Relaxed structures: Sn on In2AsP(110)

The contact is strained to fit the semiconductor's face, in one or more orientations, and the learned potential PET-MAD chose the terminations. DFT then relaxed each cell, with the semiconductor's middle held.

A periodic cell with two interfaces (As22In39P19Sn40), relaxed in r2SCAN:
120
Lattice="0 6.001 0 -12.7437 0 0 2.9747 2.2835 44.1539" pbc="T T T"
P -10.62 1.5 1.062
P -6.372 1.5 1.062
P -2.124 1.5 1.062
In -8.496 6.048 1.062
In -4.248 6.048 1.062
In 0 6.048 1.062
In -10.62 2.953 3.186
In -6.372 2.953 3.186
In -2.124 2.953 3.186
As -8.496 4.501 3.186
As -4.248 4.501 3.186
As 0 4.501 3.186
P -10.62 1.5 5.309
P -6.372 1.5 5.309
P -2.124 1.5 5.309
In -8.496 6.048 5.309
In -4.248 6.048 5.309
In 0 6.048 5.309
In -10.621 2.962 7.42
In -6.375 2.953 7.434
In -2.128 2.961 7.422
As -8.494 4.511 7.458
As -4.255 4.508 7.454
As -0.003 4.505 7.454
P -10.634 1.476 9.515
P -2.126 1.47 9.514
P -6.37 1.514 9.572
In -4.261 6.04 9.606
In -0.008 6.023 9.616
In -8.49 6.058 9.603
In -10.64 2.936 11.607
In -2.116 2.899 11.626
In -6.375 2.943 11.722
As -8.52 4.509 11.751
As -4.223 4.503 11.763
As -0.018 4.515 11.791
As -10.693 1.442 13.83
P -2.081 1.441 13.792
Sn -6.384 1.393 14.14
Sn -8.733 5.626 14.214
Sn -3.984 5.697 14.197
Sn -0.07 5.734 14.271
Sn -2.181 3.496 15.387
Sn -10.66 3.577 15.476
Sn -6.376 3.117 16.456
Sn 0.017 6.046 17.433
Sn -6.441 6.121 17.4
Sn -0.098 2.987 17.511
Sn -3.266 6.005 17.611
Sn -9.532 5.992 17.665
Sn -8.928 2.94 17.847
Sn -3.816 2.957 17.863
Sn -1.55 3.074 20.225
Sn -4.847 6.106 20.155
Sn -1.503 6.065 20.217
Sn -11.141 3.043 20.279
Sn -11.122 6.017 20.293
Sn -7.887 6.038 20.255
Sn -7.892 3.04 20.704
Sn -4.887 3.115 20.836
Sn -0.069 3.122 22.936
Sn -3.349 6.08 22.912
Sn -9.643 3.024 23.126
Sn -6.589 6.126 23.128
Sn -3.183 3.001 23.338
Sn 0.045 6.164 23.272
Sn -9.702 6.035 23.434
Sn -6.553 3.083 23.613
Sn -3.443 4.768 25.683
Sn -6.192 5.711 26.036
Sn -0.715 5.695 26.033
Sn -9.692 5.414 26.307
Sn -9.755 1.891 27.847
Sn 0.88 3.913 27.773
Sn -5.622 1.795 27.944
Sn -1.101 1.832 27.916
Sn -7.625 3.841 27.859
Sn -3.379 3.427 28.138
In 0.917 5.168 30.327
As -1.215 6.735 30.333
As -9.763 6.828 30.31
In -7.695 5.167 30.358
In -3.384 5.2 30.352
As -5.557 6.721 30.362
In -5.512 2.356 32.439
In -1.259 2.351 32.427
In -9.762 2.34 32.459
P -7.646 3.778 32.506
P -3.383 3.789 32.5
P 0.868 3.783 32.484
In -7.634 5.244 34.613
In -3.388 5.243 34.616
In 0.853 5.241 34.602
As -9.764 6.78 34.579
As -5.511 6.792 34.568
As -1.267 6.793 34.562
In -9.767 2.327 36.71
In -5.517 2.325 36.71
In -1.268 2.324 36.707
P -7.64 3.78 36.725
P -3.392 3.78 36.727
P 0.853 3.783 36.72
In -7.645 5.236 38.845
In -3.397 5.236 38.845
In 0.851 5.236 38.845
As -9.769 6.785 38.845
As -5.521 6.785 38.845
As -1.273 6.785 38.845
In -9.769 2.331 40.968
In -5.521 2.331 40.968
In -1.273 2.331 40.968
P -7.645 3.784 40.968
P -3.397 3.784 40.968
P 0.851 3.784 40.968
In -7.645 5.236 43.092
In -3.397 5.236 43.092
In 0.851 5.236 43.092
As -9.769 6.785 43.092
As -5.521 6.785 43.092
As -1.273 6.785 43.092

A periodic cell with two interfaces (As29In56P29Sn65), relaxed in r2SCAN:
179
Lattice="-8.4958 0 0 -4.2479 -12.0019 0 -5.4443 -2.2967 49.9166" pbc="T T T"
In -12.744 -11.955 1.062
In -8.496 -11.955 1.062
P -10.62 -10.502 1.062
P -6.372 -10.502 1.062
In -8.496 -5.954 1.062
In -4.248 -5.954 1.062
P -6.372 -4.501 1.062
P -2.124 -4.501 1.062
In -10.62 -9.049 3.186
In -6.372 -9.049 3.186
As -8.496 -7.501 3.186
As -4.248 -7.501 3.186
In -6.372 -3.048 3.186
In -2.124 -3.048 3.186
As -8.496 -1.5 3.186
As -4.248 -1.5 3.186
In -12.744 -11.955 5.309
In -8.496 -11.955 5.309
P -10.62 -10.502 5.309
P -6.372 -10.502 5.309
In -8.496 -5.954 5.309
In -4.248 -5.954 5.309
P -6.372 -4.501 5.309
P -2.124 -4.501 5.309
In -10.63 -9.046 7.428
In -6.376 -9.049 7.431
As -8.502 -7.505 7.419
As -4.256 -7.494 7.444
In -6.372 -3.049 7.435
In -2.136 -3.044 7.43
As -8.501 -1.51 7.428
As -4.255 -1.496 7.441
P -10.634 -10.522 9.532
P -6.381 -10.519 9.542
In -8.511 -5.928 9.514
In -12.757 -11.969 9.554
In -8.508 -11.969 9.586
In -4.259 -5.951 9.58
P -10.637 -4.49 9.558
P -6.384 -4.489 9.571
In -10.639 -9.075 11.649
In -6.372 -9.039 11.637
As -8.513 -7.539 11.579
As -4.25 -7.5 11.712
In -10.62 -3.022 11.677
In -6.425 -3.017 11.694
As -4.271 -1.513 11.724
As -8.529 -1.444 11.722
P -10.617 -10.595 13.734
In -8.533 -6.029 13.693
P -6.451 -10.474 13.767
In -4.279 -5.929 13.844
P -10.61 -4.537 13.766
P -6.439 -4.527 13.787
In -8.47 -12.067 13.938
In -12.825 -11.966 13.928
P -8.637 -7.59 15.728
Sn -10.635 -9.208 15.867
Sn -6.583 -9.154 15.969
Sn -6.322 -3.196 15.99
Sn -4.348 -7.455 16.187
Sn -10.453 -3.627 16.199
Sn -8.544 -1.552 16.222
Sn -4.03 -1.689 16.285
Sn -9.22 -5.931 17.669
Sn -6.876 -10.691 18.409
Sn -10.238 -10.443 18.431
Sn -6.72 -4.69 18.369
Sn -12.745 -11.828 18.491
Sn -4.747 -6.686 18.926
Sn -4.357 -0.938 19.084
Sn -10.579 -7.729 19.505
Sn -10.532 -3.051 19.7
Sn -6.453 -8.55 20.243
Sn -6.342 -3.399 20.945
Sn -8.397 -1.347 20.968
Sn -3.705 -4.772 21.382
Sn -10.611 -11.011 21.691
Sn -8.73 -7.443 21.655
Sn -2.924 -1.226 22.027
Sn -13.052 -9.489 22.138
Sn -8.093 -4.882 22.702
Sn -12.153 -6.995 23.367
Sn -6.597 -10.784 23.726
Sn -9.149 -9.401 23.737
Sn -10.541 -3.744 23.849
Sn -5.208 -2.095 23.826
Sn -11.945 -12.572 23.889
Sn -6.267 -6.258 24.481
Sn -14.416 -13.169 25.453
Sn -13.802 -8.931 25.784
Sn -11.129 -10.324 25.867
Sn -11.01 -5.888 25.93
Sn -4.986 -4.069 25.972
Sn -8.559 -7.646 26.059
Sn -8.888 -12.339 26.262
Sn -7.706 -2.842 26.664
Sn -7.452 -10.09 27.655
Sn -6.913 -5.791 27.675
Sn -13.077 -11.789 27.855
Sn -12.794 -7.226 28.243
Sn -9.638 -4.325 28.297
Sn -10.207 -8.671 28.434
Sn -3.767 -2.788 28.455
Sn -10.582 -13.298 28.841
Sn -14.765 -12.957 29.936
Sn -13.806 -9.651 29.893
Sn -8.832 -6.549 30.11
Sn -9.753 -10.902 30.178
Sn -12.826 -5.038 30.188
Sn -8.274 -2.795 30.483
Sn -7.341 -10.882 31.726
Sn -6.639 -4.86 31.836
Sn -11.904 -10.472 32.099
Sn -10.695 -5.262 32.071
Sn -9.834 -2.783 33.538
Sn -9.787 -8.745 33.649
Sn -5.574 -2.682 33.566
Sn -11.96 -12.865 33.738
Sn -13.646 -8.589 33.698
Sn -7.483 -6.911 33.71
Sn -16.139 -12.907 33.754
As -11.617 -6.825 34.046
As -9.627 -3.779 36.039
As -5.437 -3.782 36.025
In -7.548 -11.365 36.124
As -13.907 -9.775 36.094
As -9.699 -9.831 36.101
In -7.533 -5.415 36.125
In -11.837 -11.425 36.173
In -11.766 -5.294 36.219
In -13.939 -8.225 38.221
In -9.686 -8.237 38.201
In -9.675 -2.226 38.192
In -5.42 -2.234 38.181
P -16.042 -12.785 38.261
P -11.795 -12.808 38.31
P -11.81 -6.791 38.286
P -7.567 -6.79 38.281
As -13.932 -9.795 40.345
As -9.682 -9.792 40.339
As -9.689 -3.788 40.327
As -5.432 -3.788 40.324
In -16.055 -11.342 40.382
In -11.805 -11.336 40.403
In -11.808 -5.336 40.396
In -7.562 -5.328 40.384
P -16.061 -12.804 42.495
P -11.812 -12.809 42.504
In -13.938 -8.254 42.476
In -9.684 -8.255 42.474
P -11.811 -6.806 42.498
P -7.563 -6.798 42.493
In -9.69 -2.255 42.47
In -5.439 -2.257 42.469
In -16.064 -11.346 44.607
In -11.816 -11.346 44.607
As -13.94 -9.798 44.607
As -9.692 -9.798 44.607
In -11.816 -5.345 44.607
In -7.568 -5.345 44.607
As -13.94 -3.797 44.607
As -9.692 -3.797 44.607
P -16.064 -12.798 46.731
P -11.816 -12.798 46.731
In -13.94 -8.251 46.731
In -9.692 -8.251 46.731
P -11.816 -6.797 46.731
P -7.568 -6.797 46.731
In -9.692 -2.25 46.731
In -5.444 -2.25 46.731
In -16.064 -11.346 48.855
In -11.816 -11.346 48.855
As -13.94 -9.798 48.855
As -9.692 -9.798 48.855
In -11.816 -5.345 48.855
In -7.568 -5.345 48.855
As -13.94 -3.797 48.855
As -9.692 -3.797 48.855

A periodic cell with two interfaces (As12In23P12Sn35), relaxed in r2SCAN:
82
Lattice="0 6.001 0 -8.4958 0 0 -4.2199 0.1875 45.0508" pbc="T T T"
In -8.496 0.047 1.062
In -4.248 0.047 1.062
P -6.372 1.5 1.062
P -2.124 1.5 1.062
In -6.372 2.953 3.186
In -2.124 2.953 3.186
As -8.496 4.501 3.186
As -4.248 4.501 3.186
In -8.496 0.047 5.309
In -4.248 0.047 5.309
P -6.372 1.5 5.309
P -2.124 1.5 5.309
In -6.352 2.946 7.43
In -2.092 2.965 7.415
As -4.222 4.496 7.447
As -8.468 4.506 7.457
P -6.328 1.462 9.524
P -2.062 1.483 9.533
In -8.437 6.004 9.633
In -4.203 6.03 9.591
In -6.283 2.81 11.703
Sn -2.074 2.879 11.686
As -4.181 4.462 11.727
As -8.414 4.424 11.779
Sn -6.098 1.123 13.949
Sn -2.05 1.192 13.982
Sn -8.354 5.443 14.335
Sn -4.046 5.194 14.38
Sn -6.22 2.422 16.466
Sn -1.97 2.418 16.524
Sn -9.574 5.233 17.222
Sn -5.386 5.226 17.31
Sn -8.337 2.06 18.458
Sn -4.14 2.063 18.452
Sn -3.256 5.012 19.338
Sn -7.533 4.944 19.354
Sn -10.411 2.108 20.755
Sn -6.15 2.052 20.788
Sn -5.408 5.043 21.509
Sn -9.659 5.086 21.503
Sn -4.022 1.958 22.874
Sn -8.299 2.077 22.869
Sn -3.248 4.989 23.783
Sn -7.445 5.143 23.781
Sn -6.129 1.845 25.082
Sn -10.37 1.945 25.106
Sn -5.367 4.856 25.908
Sn -9.602 4.966 25.854
Sn -8.183 1.734 27.348
Sn -3.951 1.744 27.349
Sn -7.604 4.579 27.992
Sn -3.315 4.611 28.005
Sn -6.006 0.847 29.228
Sn -10.231 0.861 29.245
Sn -8.611 4.72 30.841
Sn -4.35 4.709 30.833
Sn -10.701 2.879 31.237
Sn -6.458 2.882 31.215
In -8.436 0.181 33.28
In -4.193 0.183 33.268
P -6.32 1.645 33.441
P -10.567 1.637 33.455
In -10.59 3.146 35.531
In -6.339 3.143 35.528
As -8.462 4.68 35.462
As -4.217 4.683 35.456
In -8.464 0.223 37.598
In -4.217 0.221 37.596
P -10.589 1.674 37.633
P -6.34 1.674 37.631
In -10.592 3.14 39.742
In -6.344 3.14 39.742
As -8.468 4.689 39.742
As -4.22 4.689 39.742
In -8.468 0.235 41.865
In -4.22 0.235 41.865
P -10.592 1.688 41.865
P -6.344 1.688 41.865
In -10.592 3.14 43.989
In -6.344 3.14 43.989
As -8.468 4.689 43.989
As -4.22 4.689 43.989

A periodic cell with two interfaces (As28In52P24Sn64), relaxed in r2SCAN:
168
Lattice="8.4958 0 0 0 12.0019 0 0.8478 0.6292 45.6515" pbc="T T T"
In 4.248 0.047 1.062
In 8.496 0.047 1.062
P 2.124 1.5 1.062
P 6.372 1.5 1.062
In 4.248 6.048 1.062
In 8.496 6.048 1.062
P 2.124 7.501 1.062
P 6.372 7.501 1.062
In 2.124 2.953 3.186
In 6.372 2.953 3.186
As 4.248 4.501 3.186
As 8.496 4.501 3.186
In 2.124 8.954 3.186
In 6.372 8.954 3.186
As 4.248 10.502 3.186
As 8.496 10.502 3.186
P 2.124 1.5 5.309
P 6.372 1.5 5.309
In 4.248 6.048 5.309
In 8.496 6.048 5.309
P 2.124 7.501 5.309
P 6.372 7.501 5.309
In 4.248 12.049 5.309
In 8.496 12.049 5.309
In 2.117 2.965 7.418
In 6.365 2.965 7.418
As 4.24 4.513 7.448
As 8.488 4.513 7.448
In 2.119 8.974 7.414
In 6.367 8.974 7.414
As 4.243 10.513 7.455
As 8.491 10.513 7.455
P 2.12 1.478 9.508
P 6.367 1.478 9.508
P 2.107 7.538 9.541
P 6.355 7.538 9.541
In 4.232 6.108 9.552
In 8.48 6.108 9.552
In 4.242 12.05 9.605
In 8.49 12.05 9.605
In 2.133 2.916 11.614
In 6.381 2.916 11.614
As 4.262 4.449 11.602
As 8.51 4.449 11.602
In 2.089 8.98 11.669
In 6.337 8.98 11.669
As 4.207 10.524 11.77
As 8.455 10.524 11.77
Sn 4.194 5.635 13.946
Sn 8.442 5.635 13.946
Sn 2.125 1.474 14.034
Sn 6.373 1.474 14.034
Sn 2.078 7.42 14.019
Sn 6.326 7.42 14.019
Sn 4.261 11.537 14.284
Sn 8.509 11.537 14.284
Sn 2.148 10.768 16.473
Sn 6.396 10.768 16.473
Sn 4.109 4.558 16.616
Sn 8.357 4.558 16.616
Sn 1.238 2.03 16.706
Sn 5.486 2.03 16.706
Sn 2.945 8.002 16.682
Sn 7.193 8.002 16.682
Sn 0.913 6.822 18.297
Sn 5.161 6.822 18.297
Sn 3.349 0.844 18.412
Sn 7.597 0.844 18.412
Sn 2.241 4.083 18.849
Sn 6.489 4.083 18.849
Sn 4.55 10.048 18.84
Sn 8.798 10.048 18.84
Sn 1.443 0.3 20.735
Sn 5.691 0.3 20.735
Sn 3.476 6.279 20.703
Sn 7.724 6.279 20.703
Sn 4.44 3.157 20.837
Sn 8.688 3.157 20.837
Sn 2.487 9.239 20.889
Sn 6.735 9.239 20.889
Sn 3.516 0.5 22.828
Sn 7.764 0.5 22.827
Sn 1.339 6.587 22.761
Sn 5.587 6.587 22.761
Sn 2.245 3.603 23.04
Sn 6.493 3.603 23.04
Sn 4.597 9.643 23.038
Sn 8.845 9.643 23.038
Sn 1.11 1.563 24.946
Sn 5.358 1.563 24.946
Sn 4.186 4.814 24.948
Sn 8.434 4.814 24.948
Sn 3.243 7.701 24.869
Sn 7.491 7.701 24.869
Sn 2.167 10.717 25.246
Sn 6.415 10.717 25.247
Sn 3.223 2.234 26.833
Sn 7.471 2.235 26.833
Sn 1.21 7.868 27.115
Sn 5.458 7.868 27.115
Sn 1.87 4.824 27.195
Sn 6.117 4.825 27.195
Sn 4.288 10.677 27.38
Sn 8.536 10.676 27.38
Sn 4.099 5.703 29.152
Sn 8.347 5.703 29.152
Sn 3.169 8.505 29.158
Sn 7.416 8.505 29.158
Sn 1.192 12.167 29.581
Sn 5.44 12.167 29.581
Sn 3.33 1.966 29.66
Sn 7.578 1.966 29.66
As 0.846 5.236 31.711
As 5.094 5.236 31.711
In 2.969 3.666 31.913
In 7.217 3.666 31.913
In 3.09 9.469 31.873
In 7.338 9.469 31.873
As 0.973 11.018 31.935
As 5.22 11.018 31.935
In 0.878 6.662 33.938
In 5.126 6.662 33.938
In 0.877 0.705 33.957
In 5.125 0.705 33.957
P 2.994 2.147 33.984
P 7.242 2.147 33.984
P 3.009 8.085 34.015
P 7.257 8.085 34.015
In 2.993 3.576 36.122
In 7.24 3.576 36.122
As 0.87 5.116 36.075
As 5.118 5.116 36.075
In 2.985 9.588 36.101
In 7.233 9.588 36.101
As 0.86 11.138 36.077
As 5.108 11.138 36.077
In 0.856 0.669 38.215
In 5.104 0.669 38.215
P 2.98 2.118 38.231
P 7.228 2.118 38.231
In 0.856 6.672 38.205
In 5.104 6.672 38.205
P 2.98 8.128 38.219
P 7.227 8.128 38.219
In 2.972 3.582 40.342
In 7.22 3.582 40.342
As 0.848 5.13 40.342
As 5.096 5.13 40.342
In 2.972 9.583 40.342
In 7.22 9.583 40.342
As 0.848 11.131 40.342
As 5.096 11.131 40.342
In 0.848 0.676 42.466
In 5.096 0.676 42.466
P 2.972 2.13 42.466
P 7.22 2.13 42.466
In 0.848 6.677 42.466
In 5.096 6.677 42.466
P 2.972 8.131 42.466
P 7.22 8.131 42.466
In 2.972 3.582 44.59
In 7.22 3.582 44.59
As 0.848 5.13 44.59
As 5.096 5.13 44.59
In 2.972 9.583 44.59
In 7.22 9.583 44.59
As 0.848 11.131 44.59
As 5.096 11.131 44.59
